Relaxed surfaces of Ba3Nb5O15 (P4/mbm)

Miller indices refer to the conventional cell with roughly a = 12.8 Å, c = 4.0 Å. A slab's termination, or an adsorbate's site, needn't be the most stable one. Unless it was free, the lattice is the bulk crystal's, which may come from another functional.

A (111) slab with OH added as an adsorbate (12 Ba, 1 H, 20 Nb and 61 O atoms), relaxed in RPBE with the first 52 atoms held:
94
Lattice="13.4481 0 0 1.2104 13.3935 0 0 0 23.6893" pbc="T T F"
O 3.802 1.246 6.497
O 9.015 10.522 6.49
O 1.381 2.472 6.938
O 9.636 2.597 6.871
O 9.806 7.937 6.956
O 7.139 12.628 6.955
Ba 8.444 0.462 7.643
Nb 7.663 10.867 7.582
Nb 5.442 13.336 7.591
O 11.842 12.639 7.832
O 6.371 4.152 7.858
Ba 11.482 10.064 7.888
Ba 3.821 3.773 7.975
O 10.504 5.23 8.004
O 6.145 9.767 7.988
O 4.224 11.904 7.987
O 12.251 3.37 8.089
Nb 0.227 2.159 8.235
Nb 9.452 6.764 8.234
Nb 10.219 3.25 8.418
O 2.689 6.019 8.468
O 13.56 8.806 8.465
O 13.17 0.374 8.718
O 7.665 6.476 8.789
Nb 4.278 10.049 9.003
O 4.64 0.732 9.236
O 8.476 11.252 9.236
O 4.378 8.149 9.305
O 2.391 10.324 9.305
O 10.347 1.466 9.35
O 8.51 3.476 9.35
Ba 13.074 5.802 9.362
Nb 6.907 4.649 9.525
Nb 12.581 13.157 9.525
O 1.146 2.663 9.804
O 5.156 5.572 9.822
O 10.085 7.599 9.804
O 13.343 11.331 9.822
Nb 3.355 6.632 10.096
Nb 14.236 9.441 10.096
O 6.014 2.921 10.336
O 10.78 12.423 10.336
O 1.633 7.636 10.36
O 11.027 3.932 10.595
Ba 6.955 8.389 10.595
O 4.908 10.629 10.595
Ba 2.862 12.868 10.595
O 6.974 0.228 10.829
O 2.593 4.943 10.853
O 12.485 8.834 10.853
Nb 5.252 1.232 11.093
Nb 9.029 11.816 11.093
O 3.404 2.123 11.228
O 9.843 9.91 11.3
O 12.028 0.262 11.477
Ba 8.73 2.046 11.588
O 7.626 4.979 11.628
Nb 10.802 8.277 11.677
Nb 1.971 3.343 11.763
O 7.342 10.9 11.803
O 11.743 6.375 11.989
O 4.271 7.107 12.044
O 1.44 10.638 12.054
O 5.187 12.921 12.074
O 13.551 4.21 12.151
Nb 11.637 4.413 12.222
O 8.862 7.581 12.572
O 1.047 1.427 12.709
Ba 12.166 11.363 12.655
Nb 5.727 11.213 12.816
O 5.588 1.79 12.873
Ba 5.13 4.626 12.876
O 9.621 12.094 12.881
Nb 12.637 1.167 13.008
Nb 8.532 5.773 13.081
O 11.448 2.614 13.209
O 6.157 9.043 13.161
O 2.735 3.584 13.437
O 10.09 4.792 13.504
O 11.232 8.783 13.453
O 4.04 10.364 13.459
Nb 4.426 8.211 13.558
Ba 13.462 7.494 13.84
Nb 1.975 10.393 13.818
O 2.418 8.483 13.973
Ba 8.611 9.912 14.02
Ba 3.392 1.016 14.111
O 13.5 13.371 14.309
O 7.336 5.588 14.383
O 6.429 11.767 14.372
O 13.781 10.054 14.563
O 2.478 12.112 14.745
O 4.761 7.093 14.874
H 1.628 12.586 14.913

A (111) slab (12 Ba, 20 Nb and 60 O atoms), relaxed in RPBE with the first 54 atoms held:
92
Lattice="13.4481 0 0 1.2104 13.3935 0 0 0 23.6893" pbc="T T F"
O 4.641 6.7 6.493
O 13.885 10.079 6.484
O 6.416 11.892 6.83
O 7.236 5.472 6.933
O 2.707 8.848 7.074
Ba 3.471 1.166 7.196
Ba 8.685 10.055 7.2
Nb 1.811 10.71 7.474
O 14.38 12.59 7.514
Nb 4.315 8.037 7.597
O 2.342 3.503 7.771
O 11.234 8.665 7.801
O 3.718 11.479 7.779
O 9.867 4.545 7.947
O 5.791 9.261 7.938
O 11.74 2.572 7.99
Ba 13.811 7.668 7.999
Nb 12.773 0.945 8.233
Nb 8.393 5.718 8.232
O 5.66 1.852 8.317
Nb 5.629 11.341 8.332
O 9.698 12.173 8.315
Ba 4.837 4.504 8.608
O 8.796 7.565 8.624
O 1.094 1.323 8.765
Ba 12.129 11.172 8.761
Nb 11.636 4.38 8.98
O 3.966 7.132 9.236
O 1.341 10.005 9.236
O 7.426 10.933 9.305
O 5.439 13.108 9.305
Ba 8.981 2.062 9.362
O 13.544 4.388 9.35
O 11.708 6.398 9.35
Nb 1.7 3.215 9.525
Nb 10.684 8.1 9.525
O 11.97 0.265 9.804
O 3.45 2.292 9.822
O 7.46 5.2 9.804
O 9.922 9.927 9.822
Nb 5.252 1.232 10.096
Nb 9.029 11.816 10.096
O 2.593 4.943 10.336
O 12.485 8.834 10.336
O 6.974 0.228 10.36
O 11.027 3.932 10.595
Ba 6.955 8.389 10.595
O 4.908 10.629 10.595
Ba 2.862 12.868 10.595
O 1.633 7.636 10.829
O 6.014 2.921 10.853
O 10.78 12.423 10.853
Nb 3.355 6.632 11.093
Nb 14.236 9.441 11.093
O 5.141 5.579 11.297
O 13.315 11.288 11.34
O 1.157 2.431 11.397
O 9.855 7.647 11.397
O 10.543 1.495 11.94
Nb 6.666 4.518 11.855
O 4.369 8.242 11.908
O 2.476 10.315 11.899
Nb 12.398 12.912 11.943
O 4.343 0.848 12.032
O 8.638 10.918 12.024
O 8.505 3.48 12.061
Nb 4.322 10.097 12.224
Ba 13.498 6.178 12.322
O 13.062 0.211 12.611
O 7.566 6.23 12.619
O 2.658 6.009 12.746
O 13.546 8.764 12.741
Nb 10.311 3.188 12.824
Nb 13.592 1.997 12.938
Nb 9.402 6.63 12.925
Ba 3.429 3.534 13.018
O 10.607 5.222 13.073
O 12.337 3.361 13.198
O 6.165 9.844 13.263
Ba 11.217 9.833 13.303
O 4.227 11.913 13.362
O 6.045 3.866 13.474
O 11.735 12.369 13.511
Nb 7.702 10.899 13.623
Nb 5.426 13.36 13.66
O 7.241 12.765 14.043
Ba 7.4 1.874 14.23
O 1.387 2.206 14.198
O 9.809 7.732 14.263
O 9.725 2.672 14.451
O 8.841 10.353 14.849
O 4.024 1.27 14.853

A (001) slab (18 Ba, 30 Nb and 90 O atoms), relaxed in r2SCAN with the first 46 atoms held:
138
Lattice="12.6424 0 0 0 12.6424 0 0 0 25.7667" pbc="T T F"
Ba 0 0 11.887
O 6.321 0 11.887
O 10.004 0.985 11.887
Ba 4.187 2.134 11.887
O 0.985 2.638 11.887
O 7.307 3.683 11.887
Ba 10.509 4.187 11.887
O 3.683 5.336 11.887
O 0 6.321 11.887
Ba 6.321 6.321 11.887
O 8.959 7.307 11.887
Ba 2.134 8.455 11.887
O 5.336 8.959 11.887
O 11.657 10.004 11.887
Ba 8.455 10.509 11.887
O 2.638 11.657 11.887
Nb 6.321 0 13.88
O 4.342 0.089 13.88
O 1.769 0.868 13.88
Nb 9.948 0.976 13.88
O 11.775 1.769 13.88
O 6.232 1.979 13.88
Nb 0.976 2.695 13.88
O 9.098 2.777 13.88
O 2.777 3.544 13.88
Nb 7.297 3.626 13.88
O 12.553 4.342 13.88
O 5.454 4.552 13.88
Nb 3.626 5.345 13.88
O 8.091 5.454 13.88
O 10.663 6.232 13.88
Nb 0 6.321 13.88
O 1.979 6.41 13.88
O 4.552 7.189 13.88
Nb 9.016 7.297 13.88
O 7.189 8.091 13.88
O 0.089 8.3 13.88
Nb 5.345 9.016 13.88
O 9.866 9.098 13.88
O 3.544 9.866 13.88
Nb 11.666 9.948 13.88
O 6.41 10.663 13.88
O 0.868 10.873 13.88
Nb 2.695 11.666 13.88
O 10.873 11.775 13.88
O 8.3 12.553 13.88
Ba 0 0 7.847
O 6.321 0 7.803
O 0 6.321 7.803
Ba 6.321 6.321 7.847
O 10.197 1.203 7.972
O 1.203 2.445 7.972
Ba 3.966 2.355 7.993
O 7.524 3.876 7.972
Ba 10.288 3.966 7.993
O 3.876 5.118 7.972
O 8.766 7.524 7.972
Ba 2.355 8.676 7.993
O 5.118 8.766 7.972
O 11.439 10.197 7.972
Ba 8.676 10.288 7.993
O 2.445 11.439 7.972
Nb 6.321 0 9.572
Nb 0 6.321 9.572
O 4.339 0.102 9.784
Nb 9.937 0.935 9.796
O 6.219 1.982 9.784
Nb 0.935 2.706 9.796
Nb 7.256 3.615 9.796
O 12.541 4.339 9.784
Nb 3.615 5.386 9.796
O 10.66 6.219 9.784
O 1.982 6.423 9.784
Nb 9.027 7.256 9.796
O 0.102 8.303 9.784
Nb 5.386 9.027 9.796
Nb 11.707 9.937 9.796
O 6.423 10.66 9.784
Nb 2.706 11.707 9.796
O 8.303 12.541 9.784
O 1.774 0.785 9.924
O 11.858 1.774 9.924
O 5.537 4.547 9.924
O 8.095 5.537 9.924
O 4.547 7.106 9.924
O 7.106 8.095 9.924
O 0.785 10.868 9.924
O 10.868 11.858 9.924
O 9.137 2.816 9.958
O 2.816 3.505 9.958
O 9.826 9.137 9.958
O 3.505 9.826 9.958
Ba 0 0 15.898
O 9.983 0.945 15.942
O 0.945 2.659 15.942
O 7.266 3.662 15.942
O 3.662 5.376 15.942
Ba 6.321 6.321 15.898
O 8.98 7.266 15.942
O 5.376 8.98 15.942
O 11.697 9.983 15.942
O 2.659 11.697 15.942
O 6.321 0 16.011
Ba 4.121 2.2 16.024
Ba 10.442 4.121 16.024
O 0 6.321 16.011
Ba 2.2 8.522 16.024
Ba 8.522 10.442 16.024
Nb 6.321 0 17.836
Nb 9.961 0.956 17.812
Nb 0.956 2.681 17.812
Nb 7.277 3.64 17.812
Nb 3.64 5.366 17.812
Nb 0 6.321 17.836
Nb 9.002 7.277 17.812
Nb 5.366 9.002 17.812
Nb 11.687 9.961 17.812
Nb 2.681 11.687 17.812
O 8.992 2.671 17.927
O 2.671 3.65 17.927
O 9.971 8.992 17.927
O 3.65 9.971 17.927
O 1.783 0.931 17.955
O 11.712 1.783 17.955
O 5.39 4.538 17.955
O 8.104 5.39 17.955
O 4.538 7.252 17.955
O 7.252 8.104 17.955
O 0.931 10.86 17.955
O 10.86 11.712 17.955
O 4.384 0 18.175
O 8.258 0 18.175
O 6.322 1.937 18.175
O 0 4.384 18.175
O 1.937 6.321 18.175
O 10.705 6.322 18.175
O 0 8.258 18.175
O 6.321 10.705 18.175

A (110) slab (12 Ba, 20 Nb and 60 O atoms), relaxed in r2SCAN:
92
Lattice="3.9867 0 0 0 17.879 0 0 0 33.679" pbc="T T F"
O 1.993 16.146 7.678
Ba 0 17.662 7.88
O 1.993 13.171 8.353
O 1.993 6.682 8.702
O 1.993 1.122 8.784
Nb 1.993 14.89 9.033
O 0 15.26 9.192
O 1.993 9.571 9.286
O 0 11.473 9.265
Nb 1.993 11.447 9.37
Ba 0 5.125 9.595
Nb 1.993 7.818 10.124
O 0 7.837 10.337
O 0 1.082 10.569
Nb 1.993 1.48 10.598
O 1.993 3.327 10.703
O 1.993 15.027 11.003
O 1.993 6.008 11.149
O 1.993 11.838 11.172
O 1.993 0.492 12.319
O 1.993 8.544 12.318
O 0 13.526 12.303
O 0 4.499 12.375
Nb 1.993 13.554 12.407
Nb 1.993 4.625 12.451
Ba 0 10.477 12.623
Ba 0 16.496 12.603
O 1.993 14.902 13.748
O 1.993 3.123 13.759
O 1.993 12.114 13.752
O 1.993 5.841 13.929
Nb 1.993 7.843 14.073
O 0 7.85 14.196
O 0 1.172 14.254
Nb 1.993 1.231 14.251
O 1.993 9.66 14.918
O 1.993 17.253 14.947
Ba 0 4.384 15.408
Nb 1.993 11.586 15.638
O 0 11.548 15.671
Nb 1.993 15.332 15.738
O 0 15.351 15.721
O 1.993 1.902 16.165
O 1.993 7.19 16.195
O 1.993 13.447 16.366
Ba 0 8.973 16.797
Ba 0 0.034 16.882
O 1.993 4.507 17.313
O 1.993 10.841 17.514
O 1.993 16.13 17.484
Nb 1.993 6.393 17.941
O 0 2.608 18.008
Nb 1.993 2.646 18.041
O 0 6.412 17.958
Ba 0 13.324 18.271
O 1.993 8.313 18.732
O 1.993 0.72 18.761
O 0 10.112 19.425
Nb 1.993 10.17 19.428
O 0 16.79 19.483
Nb 1.993 16.782 19.606
O 1.993 14.78 19.75
O 1.993 3.175 19.927
O 1.993 5.962 19.931
O 1.993 12.062 19.92
Ba 0 1.537 21.056
Ba 0 7.556 21.076
Nb 1.993 13.565 21.228
Nb 1.993 4.614 21.272
O 0 13.439 21.304
O 0 4.587 21.376
O 1.993 9.432 21.36
O 1.993 17.484 21.361
O 1.993 2.899 22.507
O 1.993 14.947 22.53
O 1.993 6.087 22.676
O 1.993 12.267 22.976
O 0 10.021 23.11
Nb 1.993 10.419 23.081
O 0 16.776 23.342
Nb 1.993 16.757 23.556
Ba 0 14.064 24.084
Nb 1.993 2.507 24.309
O 1.993 0.631 24.393
O 0 2.533 24.414
O 0 6.32 24.487
Nb 1.993 5.951 24.646
O 1.993 10.062 24.895
O 1.993 15.622 24.977
O 1.993 4.232 25.326
Ba 0 8.723 25.799
O 1.993 7.207 26.001

A (201) slab (24 Ba, 40 Nb and 120 O atoms), relaxed in r2SCAN with the first 70 atoms held:
184
Lattice="12.6424 0 0 0 14.9467 0 0 0 29.3833" pbc="T T F"
O 0.868 3.82 12.263
O 5.454 11.294 12.263
O 6.41 3.643 12.375
O 12.553 11.116 12.375
O 10.004 7.214 12.48
O 8.959 14.687 12.48
O 3.544 2.968 12.801
Nb 11.666 3.037 12.757
O 2.777 10.441 12.801
Nb 7.297 10.511 12.757
Ba 0 6.38 13.006
O 6.321 6.38 13.006
O 0 13.853 13.006
Ba 6.321 13.853 13.006
O 9.866 2.319 13.21
O 9.098 9.792 13.21
Nb 5.345 2.249 13.254
Nb 0.976 9.723 13.254
O 2.638 5.547 13.531
O 3.683 13.02 13.531
O 0.089 1.644 13.636
O 6.232 9.117 13.636
O 7.189 1.467 13.748
O 11.775 8.94 13.748
Ba 8.455 4.575 14.144
Ba 10.509 12.049 14.144
O 4.552 0.704 14.229
Nb 9.016 0.796 14.171
O 1.769 8.177 14.229
Nb 9.948 8.269 14.171
O 11.657 4.149 14.413
O 7.307 11.622 14.413
O 1.979 0.046 14.644
O 4.342 7.519 14.644
Nb 6.321 7.443 14.692
O 8.3 7.368 14.739
O 10.663 14.841 14.739
Nb 0 14.917 14.692
O 5.336 3.265 14.97
O 0.985 10.738 14.97
Ba 2.134 2.838 15.239
Nb 2.695 6.618 15.212
O 10.873 6.71 15.154
Ba 4.187 10.312 15.239
Nb 3.626 14.091 15.212
O 8.091 14.183 15.154
O 0.868 5.947 15.636
O 5.454 13.42 15.636
O 6.41 5.77 15.747
O 12.553 13.243 15.747
O 8.959 1.867 15.852
O 10.004 9.34 15.852
Nb 11.666 5.164 16.129
Nb 7.297 12.637 16.129
O 3.544 5.095 16.173
O 2.777 12.568 16.173
O 0 1.033 16.378
Ba 6.321 1.033 16.378
Ba 0 8.507 16.378
O 6.321 8.507 16.378
Nb 5.345 4.376 16.626
O 9.866 4.445 16.582
Nb 0.976 11.849 16.626
O 9.098 11.919 16.582
O 3.683 0.2 16.903
O 2.638 7.673 16.903
O 0.089 3.771 17.008
O 6.232 11.244 17.008
O 7.189 3.593 17.12
O 11.775 11.067 17.12
O 3.191 3.276 7.352
O 4.287 9.175 7.462
O 2.001 10.962 7.647
O 7.15 9.135 8.214
O 10.878 2.078 8.328
Nb 0.31 10.327 8.302
O 1.244 6.422 8.367
O 5.159 13.805 8.421
O 0.863 1.615 8.579
Ba 3.961 5.688 8.598
Nb 2.611 2.283 8.711
Nb 3.17 9.692 8.693
Ba 2.612 13.35 8.746
O 6.458 1.43 8.865
Ba 12.381 4.331 8.949
O 12.133 8.752 8.862
Ba 6.522 11.656 9.035
O 9.945 4.901 9.266
O 3.587 0.827 9.393
O 8.986 12.289 9.362
Nb 11.646 0.954 9.501
O 6.334 4.443 9.593
O 12.506 11.508 9.6
Nb 5.585 0.139 9.709
Nb 0.931 7.575 9.743
O 2.946 8.07 9.684
Nb 7.412 8.217 9.69
Ba 8.449 2.731 9.792
O 9.203 7.623 9.794
O 10.023 0.019 9.873
O 3.898 10.95 9.941
O 2.517 3.563 10.042
O 0.143 14.269 10.019
O 5.996 7.063 10.14
O 11.852 6.633 10.366
O 7.151 14.105 10.393
Nb 9.998 6.017 10.719
Nb 9.031 13.485 10.72
O 7.347 9.594 10.947
Ba 10.61 9.767 10.923
O 11.791 2.066 10.96
O 1.807 6.07 10.984
O 4.336 13.535 10.963
Nb 6.308 5.195 11.246
O 1.904 12.638 11.242
O 4.334 5.293 11.275
O 8.27 5.338 11.371
Nb 12.619 12.85 11.372
O 10.693 12.651 11.45
O 5.29 1.108 11.63
O 0.893 8.644 11.587
O 10.869 4.544 11.833
Nb 3.714 11.975 11.847
Nb 2.598 4.562 11.876
O 8.096 12.025 11.903
Ba 2.552 0.478 12.031
Ba 4.029 7.924 12.038
Ba 10.35 14.436 17.346
Ba 8.874 6.935 17.353
Nb 8.919 2.851 17.507
O 1.775 10.336 17.481
Nb 10.035 10.385 17.536
O 4.548 2.87 17.55
O 11.611 6.305 17.753
O 7.214 13.717 17.796
O 4.372 9.709 17.933
O 1.949 2.076 18.013
Nb 6.298 9.51 18.011
O 10.655 2.121 18.109
Nb 12.629 2.218 18.138
O 8.225 9.722 18.141
O 8.128 1.343 18.4
O 5.47 5.348 18.423
O 10.657 8.825 18.421
O 1.026 12.766 18.436
Ba 4.289 12.593 18.46
Nb 3.677 1.396 18.664
Nb 2.71 8.875 18.664
O 5.531 0.78 19.018
O 0.83 8.255 18.99
O 12.317 0.35 19.244
O 8.838 3.85 19.341
O 6.464 8.091 19.364
O 10.219 11.41 19.443
O 3.702 7.394 19.51
Ba 2.128 4.682 19.591
O 2.881 14.737 19.589
Nb 7.252 14.785 19.64
Nb 11.907 7.274 19.674
Nb 1.091 14.144 19.693
O 9.267 14.291 19.7
O 0.013 2.971 19.79
O 6.184 10.852 19.784
Nb 5.325 6.46 19.882
O 9.908 6.586 19.991
O 2.664 10.071 20.021
O 3.624 2.513 20.117
Ba 0.201 10.704 20.348
Ba 6.06 3.082 20.434
O 0.137 5.984 20.518
O 5.811 13.609 20.521
Ba 8.933 9.01 20.637
Nb 8.932 5.13 20.672
Nb 9.491 12.668 20.691
Ba 10.282 1.726 20.785
O 7.184 5.799 20.805
O 7.565 0.991 21.016
O 11.48 8.555 20.962
O 4.557 5.335 21.055
Nb 6.631 12.033 21.081
O 0.829 13.226 21.169
O 8.323 11.398 21.736
O 10.608 13.185 21.921
O 9.512 4.137 22.031

A (101) slab (18 Ba, 30 Nb and 90 O atoms), relaxed in r2SCAN with the first 58 atoms held:
138
Lattice="12.6424 0 0 0 13.2561 0 0 0 28.5856" pbc="T T F"
O 0.868 0.111 11.973
O 6.41 13.167 12.036
Ba 10.509 6.391 12.083
O 7.307 5.911 12.235
O 3.544 12.406 12.276
Nb 11.666 12.484 12.252
O 0.985 4.914 12.549
Nb 5.345 11.596 12.532
O 9.866 11.674 12.507
Ba 4.187 4.433 12.701
O 0.089 10.913 12.747
O 7.189 10.713 12.81
O 10.004 3.338 13.046
Nb 9.016 9.957 13.049
O 4.552 9.853 13.081
Ba 0 2.398 13.342
O 6.321 2.398 13.342
Nb 0 9.026 13.342
O 1.979 9.111 13.315
O 10.663 8.941 13.369
O 2.638 1.458 13.639
Nb 3.626 8.095 13.636
O 8.091 8.199 13.603
O 12.553 7.139 13.937
O 5.454 7.339 13.874
Ba 8.455 0.363 13.984
O 11.657 13.138 14.136
O 2.777 6.378 14.177
Nb 7.297 6.456 14.153
Nb 0.976 5.567 14.433
O 9.098 5.646 14.408
O 5.336 12.141 14.45
O 6.232 4.885 14.648
Ba 2.134 11.66 14.602
O 11.775 4.685 14.711
Nb 9.948 3.928 14.95
O 8.959 10.565 14.947
O 1.769 3.825 14.982
Nb 6.321 2.997 15.243
O 4.342 3.082 15.216
O 0 9.625 15.243
Ba 6.321 9.625 15.243
O 8.3 2.912 15.27
Nb 2.695 2.067 15.537
O 10.873 2.17 15.504
O 3.683 8.686 15.54
O 6.41 1.11 15.838
O 0.868 1.31 15.775
Ba 10.509 7.59 15.885
O 7.307 7.11 16.037
O 3.544 0.349 16.078
Nb 11.666 0.427 16.054
Nb 5.345 12.795 16.334
O 9.866 12.873 16.309
O 0.985 6.113 16.351
Ba 4.187 5.632 16.503
O 0.089 12.112 16.549
O 7.189 11.912 16.612
O 12.09 12.303 7.542
O 9.887 10.488 8.6
Nb 11.7 10.992 8.67
O 7.479 9.403 8.814
O 0.529 9.761 8.789
O 1.213 3.433 8.881
Ba 3.814 2.515 9.03
O 11.041 8.005 9.052
Ba 12.55 1.137 9.19
O 2.318 7.799 9.188
O 10.11 2.038 9.305
Nb 9.053 8.727 9.327
O 6.165 1.138 9.606
Nb 0.211 7.902 9.596
O 5.436 6.432 9.668
O 8.304 6.936 9.811
Ba 7.551 12.083 9.813
O 2.613 0.331 9.871
O 0.31 6.039 9.908
Nb 3.601 6.653 9.988
O 2.999 4.939 10.281
O 11.823 11.916 10.275
Nb 0.882 4.222 10.52
Nb 7.376 5.299 10.472
Ba 2.526 10.833 10.475
O 6.189 3.78 10.643
O 8.977 4.371 10.567
O 5.312 10.94 10.71
O 11.789 3.57 10.868
Nb 9.921 2.584 10.997
O 9.043 9.288 11.111
Nb 6.303 1.78 11.339
O 1.792 2.622 11.284
O 0.051 8.422 11.336
Ba 6.314 8.523 11.302
O 8.268 1.719 11.445
O 4.335 1.936 11.472
Nb 2.637 0.875 11.728
O 10.959 0.973 11.652
O 3.739 7.398 11.67
O 10.06 4.625 16.915
O 4.638 11.051 16.934
Nb 8.958 11.148 16.857
O 10.657 10.087 17.114
O 1.947 10.305 17.141
O 6.373 3.602 17.249
Nb 12.624 10.243 17.247
Ba 12.635 3.5 17.283
O 8.113 9.401 17.301
O 2.721 2.736 17.475
Nb 3.599 9.439 17.588
O 5.468 8.453 17.717
O 11.634 1.083 17.876
O 12.51 8.243 17.943
O 2.656 7.652 18.018
Ba 8.848 1.191 18.11
Nb 1.055 6.724 18.114
Nb 7.203 7.802 18.066
O 5.502 0.107 18.31
O 9.32 7.084 18.304
Nb 9.922 5.37 18.597
O 6.631 5.984 18.678
O 8.934 11.692 18.715
O 1.983 5.088 18.774
Ba 1.23 13.196 18.772
O 11.758 5.592 18.917
Nb 6.532 4.121 18.99
O 12.486 10.885 18.979
Nb 2.732 3.296 19.259
O 3.789 9.985 19.28
O 8.639 4.224 19.398
Ba 6.229 10.887 19.395
O 4.719 4.018 19.533
Ba 10.136 9.508 19.556
O 7.534 8.59 19.705
O 6.851 2.263 19.796
O 1.157 2.62 19.772
Nb 5.378 1.032 19.916
O 3.566 1.535 19.986
O 5.769 12.977 21.043

A (111) slab (18 Ba, 30 Nb and 90 O atoms), relaxed in r2SCAN with the first 50 atoms held:
138
Lattice="13.2561 0 0 1.199 13.2017 0 0 0 26.723" pbc="T T F"
O 10.858 3.863 11.541
Ba 6.865 8.236 11.541
O 4.83 10.464 11.541
Ba 2.795 12.692 11.541
O 5.918 2.879 11.801
O 1.582 7.498 11.762
O 10.63 12.234 11.801
Nb 3.299 6.529 12.036
Nb 14.028 9.296 12.036
O 1.115 2.601 12.318
O 5.057 5.483 12.3
O 9.918 7.476 12.318
O 13.145 11.142 12.3
Nb 6.8 4.565 12.598
Nb 12.388 12.96 12.598
O 10.174 1.428 12.766
O 8.371 3.402 12.766
Ba 12.893 5.722 12.77
O 4.315 8.014 12.817
O 2.343 10.174 12.817
O 4.57 0.704 12.886
O 8.342 11.089 12.886
O 12.907 0.416 13.362
Ba 3.631 3.316 13.362
Nb 10.259 3.316 13.362
O 7.61 6.215 13.362
Nb 4.23 9.917 13.362
Ba 10.858 9.917 13.362
O 2.691 5.927 13.837
O 13.374 8.745 13.837
O 6.117 9.66 13.906
O 4.145 11.82 13.906
Ba 7.624 0.91 13.953
O 12.146 3.23 13.957
O 10.344 5.203 13.957
Nb 0.461 2.067 14.125
Nb 9.328 6.873 14.125
O 2.204 1.149 14.423
O 6.146 4.031 14.405
O 8.571 8.692 14.423
O 11.798 12.357 14.405
Nb 3.962 0.103 14.687
Nb 7.689 10.537 14.687
O 1.344 3.752 14.922
O 11.086 7.6 14.922
O 6.878 12.335 14.961
O 9.659 2.768 15.182
Ba 5.666 7.141 15.182
O 3.631 9.369 15.182
Ba 1.596 11.597 15.182
O 4.552 6.653 7.429
O 7.154 5.381 7.901
O 2.549 8.857 7.856
O 6.326 11.398 8.044
Ba 8.345 9.806 8.122
O 10.709 0.358 8.268
O 14.297 12.241 8.323
Nb 4.216 8.008 8.49
Nb 2.027 10.614 8.58
O 10.991 8.81 8.687
O 11.843 2.718 8.771
O 2.2 4.089 8.821
Nb 12.314 0.822 8.99
O 5.729 8.965 9.003
O 9.519 4.125 9.07
O 3.662 11.187 9.099
Ba 4.822 4.404 9.154
Nb 8.3 5.576 9.214
O 5.909 1.929 9.314
Ba 1.075 6.474 9.259
O 9.442 11.973 9.255
Ba 8.48 1.449 9.354
O 8.742 7.415 9.52
Ba 11.891 11.114 9.54
O 0.902 1.55 9.6
Nb 5.612 11.189 9.681
Nb 11.41 4.235 9.847
O 11.333 6.16 9.752
O 3.751 7.076 10.049
O 1.222 9.97 10.12
Nb 1.708 3.13 10.325
Nb 10.621 8.055 10.328
O 5.374 12.943 10.289
O 13.285 4.395 10.365
O 7.326 10.613 10.408
O 11.932 0.234 10.711
O 3.45 2.366 10.691
O 7.214 5.212 10.682
O 9.789 9.76 10.832
Nb 5.208 1.325 10.918
Nb 8.889 11.654 11.066
O 6.901 0.232 11.235
O 12.318 8.533 11.17
O 2.534 4.946 11.271
O 13.601 6.414 15.422
O 9.428 11.019 15.445
O 4.709 1.716 15.455
Nb 12.758 8.17 15.733
Nb 2.077 5.413 15.825
O 12.081 10.093 15.832
O 3.808 4.324 15.99
O 8.621 6.461 16.006
O 13.279 1.528 16.057
O 7.216 2.408 16.334
Nb 11.079 11.75 16.342
O 8.901 0.254 16.389
Nb 5.53 3.416 16.37
Ba 11.925 4.338 16.494
O 3.045 6.975 16.532
O 1.238 9.099 16.561
O 7.174 9.988 16.6
O 4.5 12.792 16.622
Nb 3.103 8.861 16.941
Nb 9.045 2.068 17.151
O 6.309 5.076 17.151
O 12.777 12.39 17.193
O 1.309 4.739 17.335
Ba 2.406 2.349 17.41
Nb 8.154 5.417 17.497
O 12.163 7.972 17.494
Ba 9.569 8.692 17.465
Nb 12.547 0.863 17.65
O 10.967 1.905 17.641
O 9.406 4.049 17.633
O 5.023 8.378 17.614
Ba 6.166 0.246 17.741
O 1.98 12.49 17.807
O 4.972 2.587 17.913
O 10.673 10.978 17.966
Nb 3.677 11.703 17.99
Nb 6.241 9.697 18.193
O 2.893 9.959 18.568
Ba 13.237 10.179 18.553
O 8.221 1.589 18.656
O 8.489 6.563 18.775
O 5.488 11.36 18.782
O 0.245 1.67 18.914
O 7.545 9.213 19.263

A (210) slab (12 Ba, 20 Nb and 60 O atoms), relaxed in r2SCAN with the first 36 atoms held:
92
Lattice="3.9867 0 0 0 28.2692 0 0 0 27.0605" pbc="T T F"
Ba 0 0.954 11.886
O 1.993 3.683 11.937
Ba 0 5.654 11.921
O 1.993 7.624 11.906
O 0 13.836 11.948
Nb 1.993 13.802 11.902
O 0 19.788 11.921
Nb 1.993 19.788 11.921
O 0 25.741 11.895
Nb 1.993 25.774 11.941
Ba 0 10.353 11.957
O 1.993 17.979 12.727
Ba 0 22.651 12.876
O 1.993 27.464 12.938
O 1.993 15.329 13.181
O 1.993 24.544 13.507
O 1.993 12.567 13.554
O 1.993 20.753 13.652
O 1.993 1.73 13.784
O 0 7.715 13.84
O 1.993 9.723 13.85
O 1.993 5.669 13.892
Nb 1.993 7.732 13.895
O 0 3.735 13.983
Nb 1.993 3.68 14
Nb 1.993 16.981 14.416
O 0 16.935 14.45
O 0 0 14.748
Nb 1.993 0 14.748
Ba 0 14.135 14.748
O 0 11.334 15.047
Nb 1.993 11.288 15.081
O 0 24.534 15.514
Nb 1.993 24.589 15.497
Nb 1.993 20.537 15.602
O 1.993 22.6 15.605
O 1.993 16.841 7.853
O 1.993 13.089 8.049
O 1.993 23.779 8.039
O 0 18.743 8.175
O 1.993 20.722 8.225
O 1.993 2.432 8.316
O 0 15.03 8.431
Nb 1.993 18.768 8.368
O 0 0.25 8.521
Nb 1.993 15.022 8.461
Nb 1.993 0.55 8.903
O 0 11.343 9.046
Ba 0 25.275 9.034
Nb 1.993 11.471 9.083
Nb 1.993 22.374 9.195
O 1.993 9.499 9.505
O 0 22.553 9.487
O 1.993 5.595 9.791
Nb 1.993 3.582 9.908
O 0 7.602 9.929
O 0 3.578 9.979
Nb 1.993 7.603 9.978
O 1.993 27.179 9.998
O 1.993 18.559 10.196
O 1.993 15.114 10.357
O 1.993 1.491 10.502
O 1.993 24.357 10.666
O 1.993 12.018 10.883
O 1.993 21.51 11.088
Ba 0 16.844 11.241
O 1.993 26.515 15.529
O 1.993 18.536 15.631
O 0 20.586 15.604
O 1.993 7.568 15.901
O 1.993 15.76 15.91
O 1.993 3.809 16.013
O 1.993 12.9 16.254
O 1.993 0.482 16.777
O 1.993 10.297 16.84
Ba 0 26.862 17.222
O 0 2.323 17.282
Nb 1.993 2.423 17.296
Ba 0 17.614 17.325
Nb 1.993 8.365 17.527
O 0 14.584 17.462
O 1.993 20.744 17.505
Ba 0 22.549 17.528
O 1.993 24.728 17.458
Nb 1.993 14.648 17.802
Ba 0 5.169 17.937
O 0 8.704 17.887
Ba 0 11.745 17.993
O 1.993 6.83 18.553
O 1.993 16.314 18.578
O 1.993 3.427 18.806
O 1.993 13.269 19.001
